Relaxed structures from a DFT study of interstitial F in amorphous In-Ga-Zn oxide (In:Ga:Zn = 2:3:1)

They can include metastable forms and reference structures, such as a clean host or a free molecule. Learned potentials proposed many of the starting structures, and made any amorphous part.

A periodic cell (FGa36In24O102Zn12, charge -1), relaxed in r2SCAN:
175
Lattice="13.0351 0 0 0 13.0351 0 0 0 13.0351" pbc="T T T"
O 0.667 7.925 0.021
Ga 1.686 1.057 0.079
Ga 8.608 4.307 0.122
O 11.304 6.859 0.216
O 5.601 9.891 0.265
O 3.511 0.866 0.415
Ga 5.555 3.346 0.354
O 6.788 4.679 0.515
Ga 3.59 5.652 0.521
Ga 0.11 6.189 0.61
O 8.462 0.052 0.853
O 8.528 10.261 0.934
O 12.535 4.351 1.05
In 6.83 11.544 0.987
Ga 4.334 8.781 1.205
O 11.692 9.688 1.239
In 0.27 11.104 1.21
O 8.03 7.563 1.313
O 1.94 5.614 1.37
Zn 9.749 6.644 1.365
Ga 12.028 1.267 1.47
O 0.785 1.68 1.577
O 9.59 4.757 1.591
In 9.991 11.614 1.715
O 11.826 12.517 1.787
Ga 4.357 1.108 2.05
Zn 7.349 1.293 2.02
O 5.492 2.594 2.035
In 6.436 6.288 1.997
In 1.228 3.667 2.102
O 4.519 5.474 2.097
O 5.846 12.982 2.08
O 2.884 8.707 2.392
O 12.936 6.881 2.546
O 5.659 8.216 2.502
O 10.998 2.19 2.671
In 11.178 4.271 2.841
O 2.929 2.754 2.867
In 11.616 8.462 2.908
In 8.275 9.08 2.9
In 1.919 7.034 3.086
O 1.201 11.32 3.054
Zn 4.421 3.974 3.247
O 7.233 10.911 3.163
O 9.838 7.404 3.26
O 8.117 2.376 3.362
O 10.119 10.146 3.369
O 9.434 12.854 3.48
O 3.744 0.265 3.574
O 7.237 5.492 3.7
Ga 9.701 1.588 3.84
O 0.044 4.094 3.767
In 2.636 10.098 4
Zn 5.36 12.105 3.953
Ga 2.608 1.507 4.247
Zn 7.115 3.637 4.423
Zn 5.6 8.755 4.403
O 12.476 9.505 4.433
Ga 8.185 11.927 4.403
O 4.585 10.412 4.451
O 0.903 0.948 4.608
O 2.368 5.624 4.591
Ga 0.532 12.193 4.602
O 10.233 4.761 4.713
In 8.784 6.291 4.718
O 5.228 3.731 4.916
O 7.612 8.594 4.9
O 2.092 8.283 5.051
Ga 10.974 10.549 5.095
O 6.788 12.873 5.102
Ga 0.683 5.061 5.155
O 11.832 12.181 5.183
O 10.275 1.941 5.553
O 5.209 7.332 5.731
O 9.148 10.957 5.701
O 1.826 11.251 5.681
O 2.735 2.4 5.825
O 12.847 6.535 5.92
In 0.242 8.644 6.097
Zn 0.729 2.09 6.242
Ga 9.833 3.619 6.201
O 7.996 3.846 6.183
In 3.247 6.865 6.189
Ga 4.114 3.511 6.306
Ga 7.95 9.694 6.376
Zn 11.083 0.418 6.524
O 0.39 4.033 6.651
O 8.254 6.724 6.712
O 4.463 12.822 6.792
O 11.554 9.848 6.872
O 6.495 10.699 6.876
Ga 6.302 12.592 6.878
Ga 3.114 11.533 6.973
Ga 6.377 6.945 7.093
O 3.285 4.927 7.216
O 12.569 1.184 7.443
Ga 12.148 5.762 7.474
O 10.763 4.534 7.566
O 4.982 2.73 7.723
O 3.649 9.952 7.809
O 7.088 0.884 7.879
In 7.013 3.232 7.903
Ga 9.418 7.411 7.938
O 8.934 9.257 7.938
O 9.876 12.672 7.861
O 11.209 7.312 8.017
O 0.968 8.661 8.021
Zn 10.265 10.851 7.979
O 5.979 5.452 8.076
O 3.482 7.261 8.268
O 6.337 8.397 8.305
In 3.837 1.151 8.405
O 9.152 2.526 8.359
In 1.562 4.121 8.415
Ga 5.414 10.02 8.365
O 2.521 12.509 8.424
O 1.972 2.11 8.457
Ga 8.757 0.759 8.704
Ga 4.232 5.621 8.899
O 0.356 5.744 8.88
Ga 0.389 1.332 9.029
Ga 2.594 8.76 9.027
In 12.225 8.977 8.994
O 5.809 11.634 9.191
In 10.777 3.302 9.328
O 8.816 6.949 9.613
Zn 7.689 8.755 9.657
O 11.283 10.66 9.749
O 12.789 2.91 9.788
O 7.097 3.734 9.934
O 2.972 4.53 9.903
Ga 2.151 11.884 10.079
O 0.598 12.945 10.147
O 1.778 10.114 10.17
F 10.588 1.226 10.264
O 8.078 0.409 10.493
O 3.983 1.701 10.508
In 7.18 5.735 10.463
O 5.074 6.066 10.52
Ga 0.679 6.524 10.54
O 4.559 9.331 10.474
Ga 6.975 11.92 10.534
O 2.12 7.683 10.632
O 12.198 7.68 10.687
O 7.969 10.359 10.808
O 10.951 4.53 10.969
Zn 7.257 2.254 11.077
Zn 9.881 10.488 11.103
Ga 3.112 3.227 11.179
In 10.393 6.541 11.182
Ga 4.936 7.714 11.269
O 6.822 7.816 11.284
O 3.503 12.133 11.282
In 12.341 11.99 11.358
Ga 4.593 0.572 11.893
In 12.585 3.498 11.949
O 0.599 5.36 11.922
O 10.036 8.693 11.892
Ga 1.647 9.083 11.892
Ga 4.414 10.599 11.893
O 1.578 2.548 12.012
O 8.64 5.766 12.022
O 13.015 10.143 12.129
O 5.893 12.14 12.052
O 10.481 11.968 12.234
In 9.662 0.883 12.256
O 5.914 1.851 12.393
O 8.658 2.675 12.391
In 8.001 8.77 12.636
O 3.97 4.063 12.664
Ga 11.913 8.637 12.676
O 11.586 1.73 12.764
O 0.861 12.511 12.814
O 3.048 9.77 12.906
O 4.323 7.27 13.006

A periodic cell (FGa36In24O102Zn12, charge -1), relaxed in HSE06:
175
Lattice="13.0351 0 0 0 13.0351 0 0 0 13.0351" pbc="T T T"
Ga 1.68 1.061 0.073
Ga 8.606 4.298 0.126
O 11.296 6.861 0.218
Ga 5.541 3.359 0.348
O 5.536 9.942 0.317
O 3.505 0.857 0.405
O 6.795 4.671 0.526
Ga 3.585 5.651 0.518
Ga 0.104 6.182 0.604
O 8.474 0.048 0.856
O 8.531 10.274 0.921
In 6.825 11.535 0.981
O 12.533 4.357 1.054
Ga 4.305 8.777 1.214
O 11.739 9.677 1.241
In 0.251 11.129 1.225
O 8.036 7.581 1.339
O 1.942 5.612 1.374
Zn 9.749 6.637 1.382
Ga 12.021 1.28 1.467
O 0.775 1.7 1.559
O 9.597 4.753 1.586
In 9.959 11.65 1.742
O 11.796 12.53 1.771
Ga 4.374 1.076 2.022
Zn 7.358 1.285 2.034
O 5.467 2.579 2.013
In 6.439 6.287 2.003
In 1.208 3.678 2.112
O 4.545 5.44 2.063
O 5.865 12.971 2.08
O 2.861 8.703 2.406
O 12.942 6.9 2.53
O 5.621 8.177 2.488
O 11.001 2.19 2.689
In 11.166 4.261 2.841
O 2.891 2.788 2.898
In 11.634 8.471 2.901
In 8.316 9.096 2.904
In 1.902 7.035 3.08
O 1.182 11.307 3.067
Zn 4.42 3.954 3.23
O 7.263 10.905 3.15
O 9.862 7.423 3.265
O 8.116 2.377 3.373
O 10.14 10.166 3.35
O 9.415 12.867 3.498
O 3.748 0.282 3.552
O 7.262 5.509 3.695
O 0.023 4.134 3.756
Ga 9.699 1.596 3.856
In 2.62 10.089 4.008
Zn 5.344 12.108 3.961
Ga 2.625 1.518 4.249
Zn 7.129 3.659 4.438
Zn 5.606 8.753 4.373
O 12.462 9.479 4.448
O 4.574 10.401 4.395
Ga 8.175 11.922 4.411
O 0.927 0.951 4.614
O 2.344 5.656 4.592
Ga 0.547 12.202 4.615
O 10.214 4.773 4.705
In 8.793 6.32 4.71
O 5.234 3.748 4.901
O 7.627 8.596 4.88
O 2.079 8.29 5.071
Ga 10.985 10.55 5.096
O 6.775 12.848 5.113
Ga 0.674 5.066 5.158
O 11.848 12.174 5.191
O 10.28 1.952 5.561
O 5.209 7.354 5.736
O 9.15 10.942 5.684
O 1.851 11.27 5.677
O 2.792 2.351 5.857
O 12.835 6.521 5.944
In 0.224 8.62 6.101
Ga 9.836 3.632 6.191
O 8.002 3.832 6.208
In 3.257 6.871 6.173
Zn 0.768 2.073 6.263
Ga 4.146 3.511 6.301
Ga 7.952 9.689 6.365
Zn 11.101 0.428 6.535
O 0.432 4.014 6.635
O 8.25 6.74 6.698
O 4.469 12.814 6.819
O 11.541 9.829 6.864
O 6.489 10.681 6.853
Ga 6.303 12.578 6.897
Ga 3.11 11.543 6.992
Ga 6.374 6.952 7.093
O 3.305 4.932 7.189
O 12.611 1.147 7.448
Ga 12.135 5.76 7.495
O 10.786 4.502 7.563
O 5.006 2.723 7.716
O 3.644 9.962 7.827
O 7.109 0.874 7.868
In 7.03 3.21 7.918
Ga 9.394 7.418 7.947
O 8.921 9.255 7.929
O 9.879 12.67 7.853
O 11.182 7.298 8.016
O 0.935 8.669 8.022
Zn 10.27 10.848 7.974
O 5.967 5.463 8.062
O 3.457 7.26 8.249
O 6.331 8.396 8.316
Ga 5.416 10.017 8.349
In 3.818 1.179 8.384
O 9.144 2.52 8.398
In 1.608 4.15 8.375
O 2.522 12.533 8.428
O 1.962 2.139 8.487
Ga 8.764 0.748 8.711
Ga 4.248 5.646 8.896
O 0.353 5.714 8.882
Ga 0.387 1.336 9.049
Ga 2.564 8.754 9.011
In 12.196 8.952 8.99
O 5.855 11.615 9.168
In 10.765 3.302 9.339
O 8.804 6.95 9.622
Zn 7.671 8.757 9.677
O 11.281 10.634 9.738
O 12.745 2.875 9.817
O 7.103 3.749 9.933
O 3.002 4.53 9.879
Ga 2.164 11.887 10.074
O 1.803 10.119 10.163
O 0.604 12.935 10.153
F 10.568 1.217 10.273
O 8.072 0.402 10.488
O 3.977 1.695 10.491
In 7.188 5.737 10.474
O 5.103 6.103 10.506
Ga 0.659 6.513 10.541
O 4.585 9.339 10.515
Ga 6.977 11.909 10.541
O 2.083 7.685 10.604
O 12.174 7.652 10.664
O 7.98 10.357 10.816
O 10.949 4.535 10.961
Zn 7.264 2.257 11.077
Zn 9.887 10.497 11.108
Ga 3.114 3.224 11.16
In 10.393 6.53 11.196
Ga 4.964 7.729 11.297
O 6.845 7.821 11.333
In 12.355 11.962 11.344
O 3.506 12.132 11.287
Ga 4.595 0.575 11.88
In 12.578 3.493 11.944
O 0.586 5.346 11.918
O 10.056 8.696 11.895
Ga 1.638 9.077 11.873
Ga 4.386 10.597 11.919
O 1.582 2.542 11.996
O 8.643 5.755 12.025
O 5.899 12.15 12.049
O 13.013 10.13 12.11
O 10.502 11.989 12.202
In 9.67 0.883 12.257
O 5.893 1.875 12.37
O 8.655 2.663 12.402
O 3.968 4.076 12.639
In 8.059 8.755 12.648
Ga 11.922 8.632 12.68
O 11.562 1.764 12.781
O 0.837 12.517 12.83
O 3.014 9.758 12.908
O 4.3 7.275 13.005
O 0.656 7.898 13.014
